Relaxed structures from a DFT study of Si on Ag's site at the 1/2⟨110⟩ edge dislocation in Ag (Fm-3m)

They can include metastable forms and reference structures, such as a clean host or a free molecule. Learned potentials proposed many of the starting structures, and made any amorphous part.

The defect in the dipole's cell (Ag743Si), relaxed in PBEsol with the first 502 atoms held:
744
Lattice="44.7243 0 0 0.0742 28.0606 2.4825 0 0 9.93" pbc="T T T"
Ag 2.851 1.278 0.74
Ag 17.828 1.309 0.727
Ag 5.831 1.37 0.713
Ag 8.823 1.406 0.7
Ag 11.834 1.407 0.698
Ag 14.84 1.382 0.706
Ag 21.371 8.113 0.733
Ag 35.686 0.871 0.828
Ag 38.652 0.923 0.821
Ag 41.619 1.02 0.801
Ag 44.594 1.149 0.772
Ag 20.813 1.187 0.76
Ag 2.205 8.219 0.763
Ag 18.615 8.267 0.823
Ag 4.942 8.344 0.886
Ag 15.89 8.344 0.969
Ag 7.666 8.354 1.034
Ag 10.408 8.318 1.119
Ag 13.159 8.323 1.093
Ag 7.291 3.689 1.427
Ag 10.323 3.689 1.405
Ag 13.361 3.683 1.412
Ag 16.388 3.652 1.448
Ag 22.384 3.413 1.539
Ag 1.283 3.509 1.516
Ag 19.396 3.549 1.497
Ag 4.277 3.631 1.471
Ag 36.99 10.206 1.524
Ag 39.812 10.262 1.542
Ag 28.304 3.215 1.581
Ag 31.247 3.175 1.585
Ag 34.188 3.17 1.587
Ag 37.128 3.201 1.586
Ag 25.353 3.294 1.567
Ag 40.073 3.27 1.574
Ag 43.03 3.377 1.551
Ag 42.62 10.367 1.566
Ag 0.684 10.513 1.605
Ag 20.121 10.562 1.635
Ag 3.462 10.659 1.667
Ag 6.243 10.733 1.748
Ag 17.342 10.686 1.708
Ag 42.49 17.479 1.653
Ag 0.55 17.631 1.697
Ag 3.353 17.748 1.724
Ag 6.171 17.817 1.743
Ag 14.646 17.824 1.748
Ag 9.02 10.729 1.817
Ag 11.79 10.718 1.832
Ag 14.562 10.723 1.789
Ag 8.997 17.844 1.758
Ag 11.822 17.844 1.761
Ag 8.808 5.973 2.09
Ag 11.844 5.965 2.076
Ag 14.892 5.957 2.115
Ag 17.975 5.896 2.209
Ag 5.738 5.956 2.161
Ag 41.464 5.625 2.344
Ag 23.972 5.651 2.331
Ag 44.409 5.737 2.311
Ag 21.005 5.773 2.288
Ag 2.676 5.865 2.253
Ag 29.819 5.511 2.363
Ag 32.726 5.492 2.366
Ag 35.631 5.503 2.367
Ag 38.542 5.545 2.361
Ag 26.904 5.562 2.354
Ag 38.371 12.588 2.378
Ag 41.173 12.672 2.41
Ag 43.964 12.809 2.443
Ag 7.437 27.154 2.445
Ag 10.408 27.176 2.444
Ag 13.383 27.163 2.445
Ag 2.026 12.96 2.481
Ag 18.78 12.996 2.5
Ag 4.818 13.067 2.527
Ag 40.976 19.775 2.482
Ag 40.269 26.726 2.541
Ag 43.249 26.849 2.509
Ag 1.503 26.981 2.479
Ag 19.326 27.015 2.471
Ag 4.472 27.089 2.455
Ag 16.354 27.112 2.452
Ag 7.614 13.105 2.576
Ag 10.404 13.104 2.605
Ag 13.193 13.098 2.594
Ag 15.985 13.076 2.55
Ag 43.745 19.926 2.555
Ag 1.839 20.052 2.575
Ag 4.688 20.14 2.578
Ag 7.549 20.188 2.581
Ag 10.413 20.203 2.584
Ag 13.275 20.193 2.583
Ag 16.134 20.155 2.579
Ag 1.36 1.215 3.238
Ag 4.34 1.331 3.207
Ag 19.32 1.252 3.226
Ag 7.325 1.394 3.187
Ag 10.328 1.41 3.181
Ag 13.339 1.399 3.183
Ag 16.335 1.353 3.197
Ag 31.307 7.837 3.17
Ag 34.17 7.833 3.171
Ag 25.595 7.933 3.179
Ag 28.447 7.867 3.174
Ag 37.033 7.854 3.174
Ag 39.893 7.911 3.177
Ag 22.768 8.042 3.195
Ag 42.737 8.008 3.181
Ag 0.821 8.142 3.21
Ag 39.749 14.986 3.238
Ag 37.169 0.891 3.308
Ag 40.134 0.966 3.295
Ag 43.105 1.082 3.269
Ag 19.987 8.192 3.252
Ag 3.578 8.291 3.299
Ag 42.539 15.107 3.282
Ag 0.601 15.26 3.319
Ag 17.251 8.322 3.375
Ag 6.304 8.363 3.445
Ag 3.395 15.386 3.351
Ag 17.415 15.407 3.36
Ag 6.198 15.457 3.383
Ag 9.004 15.478 3.409
Ag 11.808 15.476 3.415
Ag 14.612 15.46 3.395
Ag 0.195 22.325 3.434
Ag 3.134 22.431 3.405
Ag 6.052 22.502 3.391
Ag 8.961 22.537 3.387
Ag 11.866 22.54 3.388
Ag 14.774 22.515 3.392
Ag 14.527 8.338 3.522
Ag 41.941 22.197 3.485
Ag 9.034 8.334 3.572
Ag 11.785 8.315 3.603
Ag 5.781 3.67 3.93
Ag 8.806 3.692 3.894
Ag 11.843 3.686 3.887
Ag 14.876 3.675 3.91
Ag 23.871 3.349 4.037
Ag 41.549 3.32 4.047
Ag 44.516 3.442 4.017
Ag 20.892 3.481 4.002
Ag 2.778 3.575 3.977
Ag 17.894 3.609 3.955
Ag 35.578 10.193 3.999
Ag 38.402 10.228 4.015
Ag 41.218 10.309 4.035
Ag 26.83 3.249 4.058
Ag 29.776 3.19 4.066
Ag 32.718 3.168 4.068
Ag 35.658 3.181 4.069
Ag 38.599 3.23 4.064
Ag 44.016 10.436 4.065
Ag 21.511 10.482 4.09
Ag 2.073 10.59 4.115
Ag 41.101 17.405 4.104
Ag 18.733 10.634 4.151
Ag 4.852 10.708 4.189
Ag 15.952 10.715 4.233
Ag 43.88 17.557 4.16
Ag 1.949 17.695 4.195
Ag 4.76 17.789 4.216
Ag 7.584 17.835 4.234
Ag 10.41 17.846 4.244
Ag 13.234 17.837 4.239
Ag 16.056 17.802 4.22
Ag 43.327 24.556 4.23
Ag 1.575 24.684 4.197
Ag 4.529 24.784 4.176
Ag 7.472 24.844 4.168
Ag 16.298 24.805 4.175
Ag 10.412 24.866 4.168
Ag 13.353 24.854 4.169
Ag 7.633 10.738 4.27
Ag 10.406 10.721 4.314
Ag 13.175 10.72 4.3
Ag 40.337 24.427 4.273
Ag 16.433 5.937 4.64
Ag 7.278 5.972 4.6
Ag 10.327 5.968 4.559
Ag 13.363 5.963 4.571
Ag 19.499 5.839 4.736
Ag 4.199 5.92 4.693
Ag 28.363 5.532 4.842
Ag 31.273 5.498 4.847
Ag 34.178 5.494 4.849
Ag 37.086 5.52 4.848
Ag 25.441 5.602 4.827
Ag 40.001 5.581 4.837
Ag 22.495 5.708 4.795
Ag 42.932 5.678 4.812
Ag 1.173 5.801 4.769
Ag 39.773 12.623 4.877
Ag 42.57 12.736 4.909
Ag 0.633 12.886 4.944
Ag 2.988 27.04 4.948
Ag 5.954 27.127 4.931
Ag 14.869 27.143 4.93
Ag 17.839 27.069 4.942
Ag 8.922 27.17 4.926
Ag 11.896 27.174 4.927
Ag 3.421 13.022 4.986
Ag 17.383 13.045 5.007
Ag 6.216 13.094 5.035
Ag 42.354 19.851 5.01
Ag 38.779 26.68 5.037
Ag 41.759 26.784 5.008
Ag 44.739 26.916 4.976
Ag 9.01 13.107 5.078
Ag 11.798 13.101 5.087
Ag 14.588 13.092 5.058
Ag 0.425 19.994 5.052
Ag 3.261 20.101 5.06
Ag 6.118 20.168 5.062
Ag 8.981 20.199 5.065
Ag 11.844 20.201 5.067
Ag 14.705 20.178 5.064
Ag 44.594 1.149 5.736
Ag 20.813 1.187 5.725
Ag 2.851 1.278 5.705
Ag 17.828 1.309 5.692
Ag 5.831 1.37 5.678
Ag 8.823 1.406 5.665
Ag 11.834 1.407 5.663
Ag 14.84 1.382 5.671
Ag 29.877 7.848 5.654
Ag 32.739 7.832 5.652
Ag 35.602 7.84 5.655
Ag 27.019 7.895 5.659
Ag 38.464 7.878 5.658
Ag 24.177 7.982 5.667
Ag 41.318 7.954 5.66
Ag 21.371 8.113 5.698
Ag 44.147 8.07 5.673
Ag 2.206 8.219 5.728
Ag 41.145 15.039 5.744
Ag 35.686 0.87 5.793
Ag 38.651 0.923 5.786
Ag 41.619 1.02 5.766
Ag 18.615 8.267 5.788
Ag 43.932 15.184 5.784
Ag 1.997 15.329 5.818
Ag 4.796 15.429 5.849
Ag 4.942 8.344 5.851
Ag 15.89 8.344 5.934
Ag 16.013 15.44 5.86
Ag 7.601 15.472 5.88
Ag 10.407 15.479 5.898
Ag 13.21 15.471 5.89
Ag 43.437 22.262 5.939
Ag 1.668 22.382 5.9
Ag 4.594 22.471 5.879
Ag 7.507 22.523 5.871
Ag 10.414 22.542 5.87
Ag 13.32 22.531 5.872
Ag 16.231 22.489 5.879
Ag 7.666 8.354 5.999
Ag 40.428 22.137 6.005
Ag 10.408 8.318 6.084
Ag 13.159 8.323 6.058
Ag 4.277 3.631 6.436
Ag 7.291 3.689 6.392
Ag 10.324 3.689 6.37
Ag 13.361 3.683 6.378
Ag 16.388 3.652 6.413
Ag 28.304 3.215 6.546
Ag 25.353 3.294 6.532
Ag 40.073 3.27 6.54
Ag 22.384 3.413 6.504
Ag 43.03 3.377 6.516
Ag 1.283 3.509 6.481
Ag 19.396 3.549 6.462
Ag 36.99 10.206 6.489
Ag 39.812 10.262 6.507
Ag 42.62 10.367 6.531
Ag 31.247 3.175 6.55
Ag 34.188 3.17 6.552
Ag 37.128 3.201 6.55
Ag 0.684 10.512 6.57
Ag 20.121 10.562 6.6
Ag 3.462 10.659 6.632
Ag 42.49 17.479 6.618
Ag 8.942 24.859 6.65
Ag 6.243 10.733 6.713
Ag 17.343 10.687 6.673
Ag 0.55 17.631 6.662
Ag 3.353 17.748 6.689
Ag 6.171 17.817 6.708
Ag 8.997 17.844 6.723
Ag 11.822 17.844 6.725
Ag 14.646 17.824 6.713
Ag 41.834 24.489 6.733
Ag 0.092 24.622 6.695
Ag 3.054 24.738 6.667
Ag 6.001 24.819 6.653
Ag 14.825 24.834 6.654
Ag 17.773 24.765 6.664
Ag 11.883 24.864 6.651
Ag 9.02 10.73 6.781
Ag 11.79 10.718 6.797
Ag 14.563 10.723 6.754
Ag 11.843 5.965 7.041
Ag 5.738 5.956 7.126
Ag 8.807 5.973 7.055
Ag 14.893 5.957 7.08
Ag 2.676 5.865 7.218
Ag 17.974 5.896 7.174
Ag 29.819 5.511 7.328
Ag 32.726 5.492 7.331
Ag 35.631 5.503 7.332
Ag 38.542 5.546 7.326
Ag 26.904 5.562 7.319
Ag 41.464 5.625 7.309
Ag 23.972 5.651 7.296
Ag 44.409 5.737 7.276
Ag 21.005 5.773 7.252
Ag 38.371 12.589 7.343
Ag 41.173 12.673 7.375
Ag 43.964 12.809 7.408
Ag 2.026 12.96 7.446
Ag 40.976 19.775 7.447
Ag 1.503 26.981 7.444
Ag 19.326 27.015 7.436
Ag 4.472 27.089 7.42
Ag 16.354 27.112 7.416
Ag 7.437 27.154 7.41
Ag 10.408 27.176 7.409
Ag 13.383 27.163 7.411
Ag 18.78 12.996 7.465
Ag 4.818 13.067 7.492
Ag 7.614 13.105 7.541
Ag 15.985 13.076 7.515
Ag 43.745 19.926 7.52
Ag 1.839 20.052 7.54
Ag 4.688 20.14 7.543
Ag 7.549 20.188 7.546
Ag 10.413 20.203 7.549
Ag 13.275 20.193 7.548
Ag 16.134 20.155 7.544
Ag 40.269 26.726 7.506
Ag 43.249 26.849 7.474
Ag 10.404 13.104 7.57
Ag 13.192 13.098 7.559
Ag 10.327 1.41 8.146
Ag 13.339 1.398 8.148
Ag 31.307 7.837 8.135
Ag 34.17 7.833 8.136
Ag 25.595 7.933 8.144
Ag 28.447 7.867 8.139
Ag 37.033 7.854 8.139
Ag 39.893 7.911 8.141
Ag 42.737 8.008 8.146
Ag 43.105 1.082 8.234
Ag 1.36 1.215 8.203
Ag 4.34 1.331 8.172
Ag 19.32 1.252 8.191
Ag 7.325 1.394 8.152
Ag 16.335 1.353 8.162
Ag 22.768 8.043 8.16
Ag 0.821 8.142 8.175
Ag 19.987 8.192 8.217
Ag 39.749 14.986 8.203
Ag 42.539 15.107 8.247
Ag 37.169 0.891 8.273
Ag 40.134 0.966 8.26
Ag 3.578 8.291 8.264
Ag 17.251 8.322 8.34
Ag 0.601 15.26 8.284
Ag 3.395 15.386 8.316
Ag 17.414 15.407 8.325
Ag 6.198 15.457 8.348
Ag 6.304 8.363 8.41
Ag 9.004 15.478 8.374
Ag 11.808 15.476 8.38
Ag 14.612 15.46 8.36
Ag 41.941 22.198 8.45
Ag 0.196 22.325 8.399
Ag 3.134 22.43 8.37
Ag 6.052 22.502 8.356
Ag 8.961 22.537 8.352
Ag 11.866 22.54 8.353
Ag 14.774 22.515 8.357
Ag 9.034 8.333 8.537
Ag 14.527 8.338 8.487
Ag 11.785 8.315 8.568
Ag 2.778 3.575 8.942
Ag 17.894 3.609 8.92
Ag 5.782 3.67 8.895
Ag 8.805 3.692 8.86
Ag 11.843 3.686 8.852
Ag 14.877 3.675 8.874
Ag 26.83 3.249 9.023
Ag 29.776 3.19 9.031
Ag 32.718 3.168 9.033
Ag 35.658 3.181 9.034
Ag 38.599 3.23 9.029
Ag 23.871 3.349 9.002
Ag 41.55 3.319 9.012
Ag 44.516 3.442 8.982
Ag 20.893 3.481 8.967
Ag 35.578 10.193 8.964
Ag 38.402 10.228 8.98
Ag 41.218 10.309 9
Ag 44.016 10.436 9.03
Ag 21.51 10.483 9.055
Ag 2.073 10.59 9.08
Ag 18.732 10.634 9.116
Ag 41.101 17.405 9.068
Ag 43.88 17.557 9.124
Ag 4.529 24.783 9.141
Ag 7.472 24.844 9.133
Ag 16.298 24.805 9.14
Ag 10.413 24.866 9.133
Ag 13.353 24.854 9.134
Ag 4.852 10.708 9.154
Ag 7.633 10.737 9.235
Ag 15.952 10.715 9.198
Ag 1.949 17.695 9.159
Ag 4.761 17.789 9.18
Ag 7.584 17.835 9.198
Ag 10.41 17.847 9.208
Ag 13.234 17.837 9.203
Ag 16.056 17.802 9.184
Ag 40.337 24.427 9.238
Ag 43.327 24.556 9.195
Ag 1.575 24.684 9.162
Ag 10.405 10.721 9.279
Ag 13.175 10.721 9.265
Ag 10.328 5.968 9.524
Ag 13.363 5.963 9.535
Ag 16.434 5.937 9.606
Ag 7.278 5.973 9.566
Ag 1.173 5.801 9.734
Ag 19.5 5.839 9.701
Ag 4.199 5.92 9.658
Ag 28.363 5.532 9.807
Ag 31.273 5.498 9.812
Ag 34.178 5.494 9.814
Ag 37.086 5.52 9.813
Ag 25.441 5.602 9.792
Ag 40.001 5.581 9.802
Ag 22.495 5.708 9.76
Ag 42.932 5.678 9.777
Ag 39.773 12.623 9.842
Ag 42.57 12.736 9.874
Ag 0.633 12.886 9.909
Ag 44.739 26.916 9.94
Ag 2.988 27.04 9.912
Ag 5.954 27.127 9.895
Ag 14.869 27.143 9.894
Ag 17.839 27.069 9.906
Ag 8.921 27.17 9.89
Ag 11.896 27.174 9.892
Ag 3.421 13.022 9.951
Ag 17.383 13.045 9.972
Ag 6.216 13.094 10
Ag 9.01 13.106 10.043
Ag 14.588 13.092 10.023
Ag 42.354 19.851 9.974
Ag 0.425 19.994 10.016
Ag 3.261 20.101 10.024
Ag 6.118 20.168 10.026
Ag 8.981 20.199 10.029
Ag 11.844 20.201 10.031
Ag 14.705 20.178 10.028
Ag 38.779 26.68 10.001
Ag 41.759 26.784 9.972
Ag 11.798 13.101 10.052
Ag 29.877 7.848 10.619
Ag 32.739 7.832 10.617
Ag 35.602 7.84 10.62
Ag 27.019 7.895 10.624
Ag 38.464 7.878 10.623
Ag 24.177 7.982 10.632
Ag 41.318 7.954 10.625
Ag 44.147 8.07 10.638
Ag 41.145 15.039 10.708
Ag 43.932 15.184 10.748
Ag 1.997 15.329 10.782
Ag 4.796 15.429 10.813
Ag 16.014 15.439 10.824
Ag 7.601 15.472 10.844
Ag 4.595 22.471 10.843
Ag 7.507 22.523 10.835
Ag 10.414 22.542 10.834
Ag 13.32 22.531 10.836
Ag 16.231 22.489 10.843
Ag 10.406 15.479 10.862
Ag 13.21 15.471 10.854
Ag 43.437 22.262 10.903
Ag 1.668 22.382 10.864
Ag 40.428 22.137 10.969
Ag 3.054 24.739 11.631
Ag 6.002 24.819 11.617
Ag 14.825 24.834 11.618
Ag 17.773 24.765 11.628
Ag 8.943 24.859 11.614
Ag 11.883 24.864 11.615
Ag 41.834 24.489 11.697
Ag 0.092 24.622 11.659
Ag 26.77 0.94 0.812
Ag 29.734 0.875 0.824
Ag 32.702 0.852 0.822
Ag 23.801 1.05 0.787
Ag 28.516 10.219 1.531
Ag 31.339 10.193 1.514
Ag 34.164 10.189 1.512
Ag 25.702 10.288 1.555
Ag 22.903 10.409 1.585
Ag 39.712 17.346 1.582
Ag 25.826 17.364 1.614
Ag 23.06 17.527 1.669
Ag 20.275 17.668 1.705
Ag 17.468 17.769 1.728
Ag 29.998 19.71 2.142
Ag 32.764 19.722 2.133
Ag 35.515 19.693 2.199
Ag 32.761 12.556 2.339
Ag 35.566 12.558 2.349
Ag 38.245 19.677 2.342
Ag 27.155 12.609 2.389
Ag 29.957 12.568 2.354
Ag 24.356 12.707 2.424
Ag 27.308 19.656 2.412
Ag 21.568 12.857 2.46
Ag 24.598 19.817 2.522
Ag 25.299 26.743 2.519
Ag 28.27 26.651 2.55
Ag 22.304 26.888 2.497
Ag 21.819 19.966 2.567
Ag 18.99 20.079 2.577
Ag 31.253 26.614 2.561
Ag 34.281 26.627 2.566
Ag 37.285 26.649 2.561
Ag 34.163 14.928 3.15
Ag 28.583 14.946 3.198
Ag 31.375 14.931 3.156
Ag 36.955 14.933 3.185
Ag 28.253 0.903 3.304
Ag 31.219 0.859 3.307
Ag 34.194 0.857 3.307
Ag 25.285 0.994 3.285
Ag 22.306 1.119 3.256
Ag 25.787 15.006 3.255
Ag 23.002 15.155 3.294
Ag 20.213 15.301 3.329
Ag 20.62 22.358 3.426
Ag 17.688 22.452 3.402
Ag 26.627 22.104 3.533
Ag 23.582 22.236 3.47
Ag 29.717 22.058 3.638
Ag 35.816 22.062 3.646
Ag 38.894 22.092 3.568
Ag 32.776 22.07 3.675
Ag 32.779 17.313 3.921
Ag 35.546 17.302 3.944
Ag 27.107 10.248 4.025
Ag 29.926 10.203 4.003
Ag 32.751 10.187 3.994
Ag 30.006 17.309 3.952
Ag 38.323 17.31 4.022
Ag 24.3 10.341 4.052
Ag 27.226 17.316 4.052
Ag 24.452 17.449 4.131
Ag 21.674 17.603 4.172
Ag 18.874 17.724 4.201
Ag 25.213 24.457 4.243
Ag 22.216 24.597 4.218
Ag 19.248 24.716 4.191
Ag 31.241 24.338 4.33
Ag 34.293 24.345 4.339
Ag 28.214 24.356 4.297
Ag 37.325 24.352 4.315
Ag 31.399 19.717 4.607
Ag 34.151 19.711 4.636
Ag 36.886 19.676 4.749
Ag 31.359 12.556 4.826
Ag 34.163 12.552 4.823
Ag 36.969 12.568 4.845
Ag 28.686 19.675 4.771
Ag 25.753 12.648 4.892
Ag 28.555 12.581 4.854
Ag 22.962 12.781 4.924
Ag 39.609 19.711 4.901
Ag 20.176 12.933 4.962
Ag 25.979 19.744 4.971
Ag 23.22 19.897 5.036
Ag 29.763 26.63 5.045
Ag 32.769 26.619 5.046
Ag 35.787 26.632 5.049
Ag 26.781 26.702 5.022
Ag 23.801 26.819 4.99
Ag 20.813 26.955 4.966
Ag 20.411 20.027 5.06
Ag 17.565 20.121 5.061
Ag 32.77 14.925 5.629
Ag 35.558 14.926 5.646
Ag 29.98 14.929 5.654
Ag 27.184 14.965 5.712
Ag 38.352 14.95 5.694
Ag 26.771 0.943 5.779
Ag 29.736 0.877 5.789
Ag 32.705 0.854 5.789
Ag 23.795 1.055 5.755
Ag 24.396 15.081 5.758
Ag 21.61 15.232 5.795
Ag 18.816 15.362 5.828
Ag 22.093 22.301 5.927
Ag 19.151 22.409 5.895
Ag 25.083 22.177 5.97
Ag 28.15 22.076 6.068
Ag 31.244 22.059 6.149
Ag 34.294 22.065 6.146
Ag 37.353 22.069 6.096
Ag 31.395 17.301 6.409
Ag 34.163 17.307 6.407
Ag 28.517 10.222 6.496
Ag 31.338 10.194 6.48
Ag 34.164 10.189 6.478
Ag 25.702 10.29 6.521
Ag 28.621 17.294 6.474
Ag 36.933 17.298 6.463
Ag 39.713 17.346 6.548
Ag 22.904 10.411 6.552
Ag 25.848 17.383 6.579
Ag 23.07 17.53 6.637
Ag 20.28 17.67 6.671
Ag 17.469 17.77 6.693
Ag 23.709 24.531 6.713
Ag 20.729 24.659 6.686
Ag 29.721 24.324 6.806
Ag 32.765 24.34 6.819
Ag 35.811 24.343 6.814
Ag 26.703 24.411 6.752
Ag 38.834 24.38 6.777
Ag 30.059 19.673 7.147
Ag 32.78 19.716 7.098
Ag 35.521 19.693 7.168
Ag 29.957 12.571 7.323
Ag 32.759 12.56 7.305
Ag 35.565 12.559 7.314
Ag 38.246 19.677 7.31
Ag 27.155 12.613 7.358
Ag 24.358 12.716 7.391
Ag 21.569 12.859 7.426
Ag 27.376 19.706 7.403
Ag 24.623 19.827 7.489
Ag 21.832 19.967 7.537
Ag 18.995 20.079 7.545
Ag 31.261 26.616 7.528
Ag 34.279 26.622 7.53
Ag 37.284 26.649 7.527
Ag 28.273 26.656 7.52
Ag 25.288 26.76 7.493
Ag 22.304 26.889 7.461
Ag 31.369 14.946 8.124
Ag 34.16 14.931 8.115
Ag 25.287 0.991 8.25
Ag 22.304 1.121 8.224
Ag 36.953 14.934 8.15
Ag 25.792 15.029 8.221
Ag 28.583 14.956 8.169
Ag 28.254 0.902 8.268
Ag 31.219 0.859 8.272
Ag 34.192 0.855 8.271
Ag 23.003 15.159 8.26
Ag 20.214 15.302 8.294
Ag 23.58 22.241 8.428
Ag 20.62 22.358 8.392
Ag 17.689 22.452 8.367
Ag 26.567 22.149 8.478
Ag 38.894 22.094 8.534
Ag 29.677 21.997 8.611
Ag 32.77 22.063 8.629
Ag 35.815 22.064 8.612
Ag 29.993 17.339 8.936
Ag 32.766 17.324 8.884
Ag 35.539 17.303 8.911
Ag 27.108 10.248 8.989
Ag 29.928 10.203 8.969
Ag 32.751 10.19 8.958
Ag 24.3 10.344 9.016
Ag 38.32 17.311 8.986
Ag 27.24 17.351 9.023
Ag 24.463 17.46 9.093
Ag 21.68 17.605 9.138
Ag 18.877 17.725 9.164
Ag 25.195 24.472 9.224
Ag 22.213 24.597 9.183
Ag 19.248 24.715 9.156
Ag 28.215 24.336 9.259
Ag 31.225 24.316 9.288
Ag 34.288 24.342 9.302
Ag 37.325 24.353 9.28
Ag 31.337 19.734 9.597
Ag 34.12 19.714 9.602
Si 28.699 19.636 9.722
Ag 36.872 19.675 9.714
Ag 28.556 12.581 9.821
Ag 31.359 12.562 9.792
Ag 34.163 12.557 9.788
Ag 36.969 12.569 9.81
Ag 25.755 12.653 9.855
Ag 22.961 12.78 9.888
Ag 20.175 12.933 9.927
Ag 39.604 19.711 9.865
Ag 26.068 19.768 9.911
Ag 20.811 26.955 9.931
Ag 23.263 19.9 9.998
Ag 20.426 20.026 10.022
Ag 17.57 20.121 10.025
Ag 29.762 26.626 10.005
Ag 32.762 26.612 10.009
Ag 35.783 26.63 10.012
Ag 26.786 26.694 9.987
Ag 23.792 26.824 9.961
Ag 29.979 14.939 10.621
Ag 32.768 14.933 10.595
Ag 35.557 14.929 10.61
Ag 27.186 14.973 10.674
Ag 38.352 14.951 10.659
Ag 24.392 15.075 10.721
Ag 21.608 15.231 10.759
Ag 18.816 15.361 10.791
Ag 25.078 22.164 10.947
Ag 22.097 22.296 10.891
Ag 19.152 22.407 10.859
Ag 28.165 21.964 10.995
Ag 31.279 22.082 11.119
Ag 34.292 22.066 11.111
Ag 37.351 22.068 11.06
Ag 28.616 17.31 11.446
Ag 31.397 17.31 11.386
Ag 34.16 17.312 11.371
Ag 36.932 17.298 11.427
Ag 26.728 24.362 11.707
Ag 38.834 24.379 11.742
Ag 23.707 24.525 11.684
Ag 20.729 24.658 11.651
Ag 29.701 24.312 11.754
Ag 35.81 24.344 11.777
Ag 32.774 24.352 11.788
